Relaxed structures from a DFT study of the bcc Mo(110) / W-terminated W5Si3-type W5Si3(110) junction

They can include metastable forms and reference structures, such as a clean host or a free molecule. Learned potentials proposed many of the starting structures, and made any amorphous part.

The stack (Mo89Si40W72), relaxed in r2SCAN under constraints:
201
Lattice="9.6667 0 0 0 13.485 0 0 0 35" pbc="T T F"
Mo 1.611 0 6.5
Mo 4.833 0 6.5
Mo 8.056 0 6.5
Mo 0 2.248 6.5
Mo 3.222 2.248 6.5
Mo 6.444 2.248 6.5
Mo 1.611 4.495 6.5
Mo 4.833 4.495 6.5
Mo 8.056 4.495 6.5
Mo 0 6.742 6.5
Mo 3.222 6.742 6.5
Mo 6.444 6.742 6.5
Mo 1.611 8.99 6.5
Mo 4.833 8.99 6.5
Mo 8.056 8.99 6.5
Mo 0 11.237 6.5
Mo 3.222 11.237 6.5
Mo 6.444 11.237 6.5
Mo 0 0 8.699
Mo 3.222 0 8.699
Mo 6.444 0 8.699
Mo 1.611 2.248 8.699
Mo 4.833 2.248 8.699
Mo 8.056 2.248 8.699
Mo 0 4.495 8.699
Mo 3.222 4.495 8.699
Mo 6.444 4.495 8.699
Mo 1.611 6.742 8.699
Mo 4.833 6.742 8.699
Mo 8.056 6.742 8.699
Mo 0 8.99 8.699
Mo 3.222 8.99 8.699
Mo 6.444 8.99 8.699
Mo 1.611 11.237 8.699
Mo 4.833 11.237 8.699
Mo 8.056 11.237 8.699
Mo 1.611 0.029 10.875
Mo 4.852 0.016 10.904
Mo 8.036 0.017 10.905
Mo 3.228 2.266 10.903
Mo 6.445 2.257 10.933
Mo 9.663 2.266 10.905
Mo 1.61 4.495 10.892
Mo 4.831 4.486 10.931
Mo 8.057 4.486 10.931
Mo 3.236 6.736 10.895
Mo 6.445 6.734 10.927
Mo 9.654 6.737 10.895
Mo 1.611 8.974 10.872
Mo 4.851 8.98 10.916
Mo 8.037 8.981 10.915
Mo 3.235 11.225 10.883
Mo 6.444 11.223 10.918
Mo 9.654 11.226 10.883
Mo 3.291 0.022 13
Mo 9.596 0.022 13
Mo 1.612 6.73 12.995
Mo 1.609 11.207 12.969
Mo 6.444 0.007 13.144
Mo 1.613 2.35 13.107
Mo 4.85 6.739 13.119
Mo 8.038 6.739 13.117
Mo 3.256 8.979 13.106
Mo 9.633 8.98 13.106
Mo 4.856 11.217 13.103
Mo 8.032 11.218 13.103
Mo 4.842 2.271 13.173
Mo 8.048 2.271 13.175
Mo 0.025 4.468 13.156
Mo 3.195 4.466 13.154
Mo 6.443 4.492 13.159
Mo 6.445 8.968 13.196
Mo 1.61 0.066 14.847
Mo 0.228 6.747 15.116
Mo 2.99 6.744 15.116
Mo 0.153 11.232 15.116
Mo 3.069 11.232 15.116
Mo 4.725 0.025 15.292
Mo 8.162 0.024 15.295
Mo 4.685 4.449 15.322
Mo 8.201 4.448 15.322
Mo 1.611 9.009 15.285
Mo 6.444 2.218 15.435
Mo 6.444 6.737 15.355
Mo 6.444 11.212 15.353
Mo 0.052 2.232 15.531
Mo 3.168 2.232 15.53
Mo 4.926 8.981 15.499
Mo 7.961 8.981 15.499
W 1.612 4.713 16.89
W 4.18 6.471 17.234
W 8.705 6.471 17.234
W 1.608 13.141 17.21
W 6.443 4.645 17.295
W 4.186 11.441 17.283
W 8.701 11.441 17.283
W 6.443 13.267 17.317
Si 1.609 2.216 17.732
W 1.609 10.314 17.819
W 1.61 7.59 17.894
Si 3.928 8.949 17.87
Si 8.958 8.949 17.871
Si 6.441 2.216 17.995
W 4.027 0.882 18.116
W 8.859 0.882 18.117
W 4.008 3.542 18.068
W 8.876 3.542 18.067
W 6.443 7.643 18.161
W 6.443 10.267 18.165
Si 0.425 5.558 19.095
Si 2.794 5.559 19.096
Si 0.4 12.301 19.221
Si 2.819 12.3 19.22
Si 5.234 5.571 19.27
Si 7.652 5.571 19.27
Si 5.243 12.336 19.304
Si 7.643 12.336 19.303
W 1.61 3.497 20.046
W 1.609 0.917 20.103
W 4.005 7.63 20.135
W 8.88 7.63 20.135
W 6.441 0.896 20.219
W 6.444 3.541 20.211
Si 1.609 8.957 20.192
W 4.016 10.257 20.169
W 8.871 10.258 20.171
Si 4.036 2.216 20.287
Si 8.849 2.216 20.287
Si 6.443 8.946 20.325
W 3.99 4.581 21.221
W 8.895 4.581 21.221
W 1.61 6.573 21.169
W 6.443 6.583 21.25
W 1.61 11.302 21.238
W 6.442 11.306 21.268
W 4.002 13.335 21.255
W 8.884 13.336 21.255
W 0.407 2.22 22.598
W 2.812 2.218 22.598
W 5.232 2.218 22.629
W 7.654 2.216 22.629
Si 1.61 4.483 22.573
Si 6.443 4.481 22.616
Si 4.012 6.68 22.593
Si 8.873 6.68 22.593
W 0.406 8.938 22.598
W 2.813 8.941 22.598
W 5.229 8.94 22.622
W 7.657 8.942 22.622
Si 4.021 11.211 22.608
Si 8.866 11.211 22.609
Si 1.609 13.433 22.595
Si 6.443 13.432 22.619
W 4.026 4.591 23.989
W 8.86 4.591 23.989
W 1.609 6.571 23.989
W 6.443 6.571 23.989
W 1.609 11.333 23.989
W 6.443 11.333 23.989
W 4.026 13.313 23.989
W 8.86 13.313 23.989
Si 4.026 2.209 24.917
Si 8.86 2.209 24.917
Si 1.609 8.952 24.917
Si 6.443 8.952 24.917
W 1.609 0.863 25.035
W 6.443 0.863 25.035
W 1.609 3.556 25.035
W 6.443 3.556 25.035
W 4.026 7.605 25.035
W 8.86 7.605 25.035
W 4.026 10.299 25.035
W 8.86 10.299 25.035
Si 0.401 5.581 26.051
Si 2.818 5.581 26.051
Si 5.234 5.581 26.051
Si 7.651 5.581 26.051
Si 0.401 12.323 26.051
Si 2.818 12.323 26.051
Si 5.234 12.323 26.051
Si 7.651 12.323 26.051
W 4.026 0.863 27.067
W 8.86 0.863 27.067
W 4.026 3.556 27.067
W 8.86 3.556 27.067
W 1.609 7.605 27.067
W 6.443 7.605 27.067
W 1.609 10.299 27.067
W 6.443 10.299 27.067
Si 1.609 2.209 27.184
Si 6.443 2.209 27.184
Si 4.026 8.952 27.184
Si 8.86 8.952 27.184
W 1.609 4.591 28.112
W 6.443 4.591 28.112
W 4.026 6.571 28.112
W 8.86 6.571 28.112
W 4.026 11.333 28.112
W 8.86 11.333 28.112
W 1.609 13.313 28.112
W 6.443 13.313 28.112

The stack (Mo88Si40W72), relaxed in r2SCAN under constraints:
200
Lattice="9.6667 0 0 0 13.485 0 0 0 35" pbc="T T F"
Mo 1.611 0 6.5
Mo 4.833 0 6.5
Mo 8.056 0 6.5
Mo 0 2.248 6.5
Mo 3.222 2.248 6.5
Mo 6.444 2.248 6.5
Mo 1.611 4.495 6.5
Mo 4.833 4.495 6.5
Mo 8.056 4.495 6.5
Mo 0 6.742 6.5
Mo 3.222 6.742 6.5
Mo 6.444 6.742 6.5
Mo 1.611 8.99 6.5
Mo 4.833 8.99 6.5
Mo 8.056 8.99 6.5
Mo 0 11.237 6.5
Mo 3.222 11.237 6.5
Mo 6.444 11.237 6.5
Mo 0 0 8.699
Mo 3.222 0 8.699
Mo 6.444 0 8.699
Mo 1.611 2.248 8.699
Mo 4.833 2.248 8.699
Mo 8.056 2.248 8.699
Mo 0 4.495 8.699
Mo 3.222 4.495 8.699
Mo 6.444 4.495 8.699
Mo 1.611 6.742 8.699
Mo 4.833 6.742 8.699
Mo 8.056 6.742 8.699
Mo 0 8.99 8.699
Mo 3.222 8.99 8.699
Mo 6.444 8.99 8.699
Mo 1.611 11.237 8.699
Mo 4.833 11.237 8.699
Mo 8.056 11.237 8.699
Mo 1.611 0 10.867
Mo 4.856 0 10.9
Mo 8.033 0 10.9
Mo 3.236 2.252 10.875
Mo 6.444 2.257 10.913
Mo 9.651 2.252 10.876
Mo 1.612 4.532 10.906
Mo 4.834 4.518 10.924
Mo 8.056 4.516 10.924
Mo 3.225 6.743 10.91
Mo 6.445 6.743 10.929
Mo 9.664 6.742 10.91
Mo 1.61 8.953 10.906
Mo 4.833 8.969 10.924
Mo 8.055 8.967 10.924
Mo 3.238 11.233 10.876
Mo 6.445 11.228 10.913
Mo 9.653 11.233 10.875
Mo 1.61 2.259 12.951
Mo 1.612 11.226 12.951
Mo 3.266 0.001 13.083
Mo 9.622 -0.001 13.083
Mo 4.851 2.247 13.079
Mo 8.037 2.247 13.08
Mo 0.029 4.533 13.124
Mo 3.192 4.533 13.123
Mo 6.445 4.519 13.133
Mo 0.03 8.952 13.123
Mo 3.193 8.951 13.124
Mo 6.444 8.966 13.133
Mo 4.851 11.238 13.08
Mo 8.037 11.238 13.079
Mo 6.444 0 13.161
Mo 1.611 6.743 13.204
Mo 4.83 6.744 13.169
Mo 8.059 6.741 13.169
Mo 0.237 2.249 15.053
Mo 2.986 2.252 15.052
Mo 0.235 11.234 15.053
Mo 2.983 11.235 15.052
Mo 1.611 0 15.221
Mo 6.443 2.245 15.293
Mo 4.66 4.52 15.264
Mo 8.229 4.517 15.266
Mo 4.659 8.967 15.266
Mo 8.229 8.966 15.264
Mo 6.445 11.24 15.293
Mo 4.936 0 15.446
Mo 7.952 0.001 15.445
Mo 6.45 6.742 15.413
Mo 0.087 6.743 15.507
Mo 3.135 6.742 15.507
W 1.606 4.262 16.79
W 1.61 9.223 16.79
W 4.18 2.472 17.16
W 8.706 2.472 17.161
W 6.442 4.32 17.218
W 6.443 9.165 17.218
W 4.179 11.012 17.16
W 8.705 11.014 17.161
Si 1.609 6.742 17.642
Si 3.921 -0.001 17.784
Si 8.964 0.001 17.784
W 1.608 1.362 17.801
W 1.61 12.123 17.803
Si 6.437 6.742 17.933
W 4.003 5.4 17.967
W 8.881 5.4 17.967
W 4.002 8.085 17.968
W 8.88 8.085 17.966
W 6.442 1.311 18.076
W 6.442 12.174 18.076
Si 0.426 3.394 19.007
Si 2.792 3.395 19.006
Si 0.426 10.09 19.006
Si 2.792 10.091 19.007
Si 5.233 3.383 19.184
Si 7.651 3.383 19.183
Si 5.233 10.102 19.183
Si 7.651 10.102 19.183
W 1.608 5.449 19.949
W 1.61 8.036 19.949
W 4.005 1.319 20.045
W 8.881 1.32 20.046
W 4.003 12.165 20.046
W 8.879 12.166 20.045
Si 1.609 0 20.098
W 6.441 5.411 20.12
W 6.444 8.074 20.12
Si 6.442 0 20.224
Si 4.038 6.742 20.165
Si 8.846 6.742 20.164
W 1.609 2.378 21.074
W 3.989 4.373 21.125
W 8.897 4.373 21.125
W 3.988 9.112 21.125
W 8.896 9.112 21.125
W 1.609 11.107 21.074
W 6.441 2.363 21.152
W 6.443 11.122 21.152
W 0.407 -0.001 22.488
W 2.811 0.001 22.488
W 5.228 -0.001 22.51
W 7.657 0.001 22.51
Si 4.01 2.265 22.489
Si 8.875 2.265 22.49
Si 1.609 4.477 22.467
Si 6.442 4.477 22.511
W 0.406 6.744 22.479
W 2.811 6.741 22.48
W 5.23 6.744 22.515
W 7.655 6.741 22.515
Si 1.609 9.008 22.467
Si 6.442 9.008 22.511
Si 4.01 11.22 22.49
Si 8.874 11.22 22.489
W 1.609 2.381 23.875
W 6.442 2.381 23.875
W 4.026 4.361 23.875
W 8.859 4.361 23.875
W 4.026 9.124 23.875
W 8.859 9.124 23.875
W 1.609 11.104 23.875
W 6.442 11.104 23.875
Si 1.609 0 24.803
Si 6.442 0 24.803
Si 4.026 6.743 24.803
Si 8.859 6.743 24.803
W 4.026 1.347 24.921
W 8.859 1.347 24.921
W 1.609 5.396 24.921
W 6.442 5.396 24.921
W 1.609 8.089 24.921
W 6.442 8.089 24.921
W 4.026 12.138 24.921
W 8.859 12.138 24.921
Si 0.401 3.371 25.937
Si 2.817 3.371 25.937
Si 5.234 3.371 25.937
Si 7.651 3.371 25.937
Si 0.401 10.114 25.937
Si 2.817 10.114 25.937
Si 5.234 10.114 25.937
Si 7.651 10.114 25.937
W 1.609 1.347 26.952
W 6.442 1.347 26.952
W 4.026 5.396 26.952
W 8.859 5.396 26.952
W 4.026 8.089 26.952
W 8.859 8.089 26.952
W 1.609 12.138 26.952
W 6.442 12.138 26.952
Si 4.026 0 27.07
Si 8.859 0 27.07
Si 1.609 6.743 27.07
Si 6.442 6.743 27.07
W 4.026 2.381 27.998
W 8.859 2.381 27.998
W 1.609 4.361 27.998
W 6.442 4.361 27.998
W 1.609 9.124 27.998
W 6.442 9.124 27.998
W 4.026 11.104 27.998
W 8.859 11.104 27.998

The stack (Mo91Si40W72), relaxed in r2SCAN under constraints:
203
Lattice="9.6667 0 0 0 13.485 0 0 0 35" pbc="T T F"
Mo 1.611 0 6.5
Mo 4.833 0 6.5
Mo 8.056 0 6.5
Mo 0 2.248 6.5
Mo 3.222 2.248 6.5
Mo 6.444 2.248 6.5
Mo 1.611 4.495 6.5
Mo 4.833 4.495 6.5
Mo 8.056 4.495 6.5
Mo 0 6.742 6.5
Mo 3.222 6.742 6.5
Mo 6.444 6.742 6.5
Mo 1.611 8.99 6.5
Mo 4.833 8.99 6.5
Mo 8.056 8.99 6.5
Mo 0 11.237 6.5
Mo 3.222 11.237 6.5
Mo 6.444 11.237 6.5
Mo 0 0 8.699
Mo 3.222 0 8.699
Mo 6.444 0 8.699
Mo 1.611 2.248 8.699
Mo 4.833 2.248 8.699
Mo 8.056 2.248 8.699
Mo 0 4.495 8.699
Mo 3.222 4.495 8.699
Mo 6.444 4.495 8.699
Mo 1.611 6.742 8.699
Mo 4.833 6.742 8.699
Mo 8.056 6.742 8.699
Mo 0 8.99 8.699
Mo 3.222 8.99 8.699
Mo 6.444 8.99 8.699
Mo 1.611 11.237 8.699
Mo 4.833 11.237 8.699
Mo 8.056 11.237 8.699
Mo 1.607 0.001 10.883
Mo 4.847 0 10.889
Mo 8.061 0 10.949
Mo 3.225 2.247 10.861
Mo 6.468 2.237 10.93
Mo 9.647 2.242 10.919
Mo 1.592 4.504 10.893
Mo 4.844 4.498 10.893
Mo 8.051 4.498 10.94
Mo 3.217 6.743 10.864
Mo 6.456 6.742 10.919
Mo 9.643 6.743 10.917
Mo 1.591 8.982 10.893
Mo 4.843 8.986 10.893
Mo 8.05 8.987 10.94
Mo 3.225 11.239 10.861
Mo 6.468 11.248 10.929
Mo 9.646 11.243 10.919
Mo 3.225 0.001 13.033
Mo 1.568 2.246 13.01
Mo 4.885 2.23 13.02
Mo 3.209 4.555 12.991
Mo 3.206 8.931 12.991
Mo 1.567 11.24 13.009
Mo 4.885 11.254 13.019
Mo 6.469 4.521 13.124
Mo 9.632 4.528 13.129
Mo 1.566 6.743 13.111
Mo 4.85 6.742 13.1
Mo 6.466 8.962 13.124
Mo 9.631 8.959 13.13
Mo 0.063 0 13.189
Mo 8.072 2.234 13.221
Mo 8.041 6.742 13.228
Mo 8.071 11.251 13.222
Mo 6.454 0 13.259
Mo 3.215 2.295 14.876
Mo 3.214 11.191 14.875
Mo 1.73 4.567 15.213
Mo 4.651 4.569 15.176
Mo 1.73 8.92 15.212
Mo 4.651 8.915 15.175
Mo 0.218 2.386 15.346
Mo 6.256 2.366 15.301
Mo 3.19 6.743 15.341
Mo 0.215 11.1 15.347
Mo 6.248 11.115 15.303
Mo 8.03 4.537 15.444
Mo 8.029 8.946 15.443
Mo 6.491 6.74 15.557
Mo 9.546 6.744 15.573
Mo 1.787 0.001 15.697
Mo 8.98 0.002 15.82
Mo 4.298 13.482 15.808
Mo 6.632 13.481 16.253
W 3.058 2.545 17.298
W 3.058 10.938 17.298
W 7.946 2.392 17.385
W 5.684 4.237 17.377
W 0.56 4.27 17.401
W 0.56 9.211 17.4
W 5.684 9.243 17.378
W 7.947 11.089 17.384
W 3.123 5.377 17.974
Si 0.8 6.741 18.015
Si 5.437 6.74 17.964
W 3.122 8.105 17.966
Si 3.057 13.484 18.06
W 0.71 1.347 18.255
W 5.453 1.395 18.281
W 7.938 5.423 18.266
W 7.937 8.059 18.267
W 0.711 12.135 18.253
W 5.453 12.086 18.282
Si 8.087 13.483 18.273
Si 4.297 3.409 19.345
Si 4.297 10.071 19.345
Si 1.894 3.404 19.358
Si 6.737 3.357 19.405
Si 9.129 3.362 19.404
Si 1.894 10.078 19.358
Si 6.737 10.124 19.405
Si 9.129 10.12 19.403
W 3.092 1.321 20.299
W 0.688 5.43 20.309
W 5.507 5.438 20.286
Si 3.099 6.742 20.328
W 5.509 8.043 20.286
W 0.69 8.052 20.308
W 3.091 12.161 20.298
Si 5.507 -0.001 20.431
W 7.926 1.342 20.377
W 7.925 12.14 20.377
Si 0.679 13.482 20.438
Si 7.935 6.74 20.453
W 0.692 2.364 21.395
W 5.493 2.376 21.399
W 3.097 4.397 21.383
W 7.93 4.378 21.397
W 3.097 9.085 21.382
W 7.929 9.103 21.396
W 0.693 11.117 21.395
W 5.494 11.105 21.398
W 4.302 6.742 22.746
W 1.887 -0.001 22.763
W 6.715 -0.001 22.776
Si 3.097 2.269 22.754
Si 7.925 2.27 22.775
Si 0.678 4.476 22.756
Si 5.513 4.48 22.752
W 1.892 6.739 22.752
W 6.717 6.739 22.772
W 9.143 6.742 22.776
Si 0.679 9.005 22.755
Si 5.514 9.002 22.752
Si 3.096 11.212 22.753
Si 7.925 11.211 22.775
W 4.298 13.482 22.76
W 9.137 13.482 22.78
W 0.678 2.38 24.145
W 5.511 2.38 24.145
W 3.095 4.359 24.145
W 7.928 4.359 24.145
W 3.095 9.122 24.145
W 7.928 9.122 24.145
W 0.678 11.102 24.145
W 5.511 11.102 24.145
Si 3.095 6.741 25.073
Si 7.928 6.741 25.073
Si 0.678 13.483 25.073
Si 5.511 13.483 25.073
W 3.095 1.345 25.19
W 7.928 1.345 25.19
W 0.678 5.394 25.19
W 5.511 5.394 25.19
W 0.678 8.087 25.19
W 5.511 8.087 25.19
W 3.095 12.137 25.19
W 7.928 12.137 25.19
Si 1.886 3.369 26.206
Si 4.303 3.369 26.206
Si 6.72 3.369 26.206
Si 9.136 3.369 26.206
Si 1.886 10.112 26.206
Si 4.303 10.112 26.206
Si 6.72 10.112 26.206
Si 9.136 10.112 26.206
W 0.678 1.345 27.222
W 5.511 1.345 27.222
W 3.095 5.394 27.222
W 7.928 5.394 27.222
W 3.095 8.087 27.222
W 7.928 8.087 27.222
W 0.678 12.137 27.222
W 5.511 12.137 27.222
Si 0.678 6.741 27.34
Si 5.511 6.741 27.34
Si 3.095 13.483 27.34
Si 7.928 13.483 27.34
W 3.095 2.38 28.268
W 7.928 2.38 28.268
W 0.678 4.359 28.268
W 5.511 4.359 28.268
W 0.678 9.122 28.268
W 5.511 9.122 28.268
W 3.095 11.102 28.268
W 7.928 11.102 28.268

The stack (Mo88Si40W72), relaxed in r2SCAN under constraints:
200
Lattice="9.6667 0 0 0 13.485 0 0 0 35" pbc="T T F"
Mo 1.611 0 6.5
Mo 4.833 0 6.5
Mo 8.056 0 6.5
Mo 0 2.248 6.5
Mo 3.222 2.248 6.5
Mo 6.444 2.248 6.5
Mo 1.611 4.495 6.5
Mo 4.833 4.495 6.5
Mo 8.056 4.495 6.5
Mo 0 6.742 6.5
Mo 3.222 6.742 6.5
Mo 6.444 6.742 6.5
Mo 1.611 8.99 6.5
Mo 4.833 8.99 6.5
Mo 8.056 8.99 6.5
Mo 0 11.237 6.5
Mo 3.222 11.237 6.5
Mo 6.444 11.237 6.5
Mo 0 0 8.699
Mo 3.222 0 8.699
Mo 6.444 0 8.699
Mo 1.611 2.248 8.699
Mo 4.833 2.248 8.699
Mo 8.056 2.248 8.699
Mo 0 4.495 8.699
Mo 3.222 4.495 8.699
Mo 6.444 4.495 8.699
Mo 1.611 6.742 8.699
Mo 4.833 6.742 8.699
Mo 8.056 6.742 8.699
Mo 0 8.99 8.699
Mo 3.222 8.99 8.699
Mo 6.444 8.99 8.699
Mo 1.611 11.237 8.699
Mo 4.833 11.237 8.699
Mo 8.056 11.237 8.699
Mo 8.046 0 10.916
Mo 3.255 2.246 10.883
Mo 6.451 2.246 10.916
Mo 9.665 2.236 10.882
Mo 1.626 4.51 10.899
Mo 4.834 4.515 10.934
Mo 8.061 4.501 10.909
Mo 0 6.735 10.88
Mo 3.232 6.743 10.916
Mo 6.433 6.739 10.915
Mo 1.611 8.978 10.882
Mo 4.826 8.988 10.916
Mo 8.021 8.989 10.883
Mo 3.218 11.243 10.907
Mo 6.444 11.257 10.934
Mo 9.652 11.252 10.899
Mo 1.611 13.478 10.88
Mo 4.845 13.482 10.915
Mo 1.676 2.231 12.949
Mo 9.6 8.972 12.949
Mo 4.877 2.243 13.084
Mo 8.073 2.249 13.09
Mo 0.056 4.54 13.083
Mo 6.47 4.511 13.122
Mo 1.635 6.717 13.147
Mo 8.018 6.718 13.11
Mo 3.205 8.992 13.089
Mo 6.4 8.986 13.085
Mo 1.557 11.283 13.082
Mo 4.809 11.253 13.121
Mo 3.258 13.461 13.11
Mo 9.642 13.46 13.144
Mo 6.46 0.01 13.171
Mo 3.216 4.523 13.172
Mo 4.817 6.753 13.171
Mo 8.062 11.267 13.174
Mo 0.377 2.349 14.981
Mo 1.234 9.094 14.978
Mo 3.127 2.192 15.118
Mo 8.15 8.934 15.118
Mo 8.333 4.551 15.234
Mo 2.945 11.294 15.232
Mo 6.55 2.264 15.296
Mo 4.82 4.53 15.276
Mo 4.726 9.009 15.296
Mo 6.457 11.271 15.277
Mo 4.923 0.024 15.416
Mo 6.354 6.765 15.416
Mo 8.022 0.036 15.503
Mo 0.182 6.679 15.455
Mo 3.256 6.778 15.504
Mo 1.432 13.421 15.451
W 2.01 4.275 16.798
W 9.262 11.017 16.798
W 9.023 2.529 17.144
W 2.254 9.27 17.143
W 4.501 2.509 17.186
W 6.753 4.358 17.227
W 6.775 9.25 17.186
W 4.523 11.1 17.226
Si 9.361 0.012 17.676
Si 1.918 6.755 17.678
W 1.983 1.446 17.774
W 9.293 8.189 17.773
Si 4.333 0.062 17.883
Si 6.946 6.804 17.882
W 9.245 5.449 17.992
W 4.368 5.452 17.98
W 2.034 12.192 17.991
W 6.909 12.194 17.981
W 6.801 1.353 18.073
W 4.476 8.095 18.074
Si 0.794 3.443 18.997
Si 3.165 3.45 19.038
Si 0.816 10.186 18.995
Si 8.111 10.192 19.038
Si 5.602 3.436 19.197
Si 8.018 3.439 19.186
Si 3.259 10.181 19.185
Si 5.674 10.178 19.197
W 9.265 1.367 20.006
W 1.985 5.508 19.969
W 2.014 8.11 20.006
W 9.291 12.251 19.967
Si 2.024 0.09 20.133
W 4.41 1.399 20.092
W 6.83 5.489 20.104
Si 9.253 6.832 20.133
W 6.87 8.142 20.091
W 4.444 12.23 20.105
Si 6.845 0.035 20.203
Si 4.431 6.777 20.204
W 1.985 2.449 21.082
W 4.387 4.426 21.139
W 9.279 4.441 21.123
W 9.291 9.192 21.081
W 1.998 11.183 21.124
W 6.891 11.169 21.139
W 6.847 2.412 21.16
W 4.428 9.154 21.16
W 0.805 0.059 22.486
W 3.215 0.061 22.506
W 5.637 0.058 22.523
W 8.062 0.057 22.498
Si 4.409 2.323 22.509
Si 9.275 2.325 22.485
Si 2.002 4.537 22.478
Si 6.845 4.534 22.508
W 0.805 6.804 22.486
W 3.215 6.797 22.498
W 5.64 6.803 22.523
W 8.062 6.801 22.506
Si 2.003 9.068 22.485
Si 6.868 9.065 22.508
Si 4.431 11.276 22.508
Si 9.274 11.279 22.478
W 2.013 2.438 23.882
W 6.847 2.438 23.882
W 4.43 4.418 23.882
W 9.263 4.418 23.882
W 4.43 9.18 23.882
W 9.263 9.18 23.882
W 2.013 11.16 23.882
W 6.847 11.16 23.882
Si 2.013 0.057 24.81
Si 6.847 0.057 24.81
Si 4.43 6.799 24.81
Si 9.263 6.799 24.81
W 4.43 1.403 24.928
W 9.263 1.403 24.928
W 2.013 5.452 24.928
W 6.847 5.452 24.928
W 2.013 8.146 24.928
W 6.847 8.146 24.928
W 4.43 12.195 24.928
W 9.263 12.195 24.928
Si 0.805 3.428 25.943
Si 3.222 3.428 25.943
Si 5.638 3.428 25.943
Si 8.055 3.428 25.943
Si 0.805 10.17 25.943
Si 3.222 10.17 25.943
Si 5.638 10.17 25.943
Si 8.055 10.17 25.943
W 2.013 1.403 26.959
W 6.847 1.403 26.959
W 4.43 5.452 26.959
W 9.263 5.452 26.959
W 4.43 8.146 26.959
W 9.263 8.146 26.959
W 2.013 12.195 26.959
W 6.847 12.195 26.959
Si 4.43 0.057 27.077
Si 9.263 0.057 27.077
Si 2.013 6.799 27.077
Si 6.847 6.799 27.077
W 4.43 2.438 28.005
W 9.263 2.438 28.005
W 2.013 4.418 28.005
W 6.847 4.418 28.005
W 2.013 9.18 28.005
W 6.847 9.18 28.005
W 4.43 11.16 28.005
W 9.263 11.16 28.005
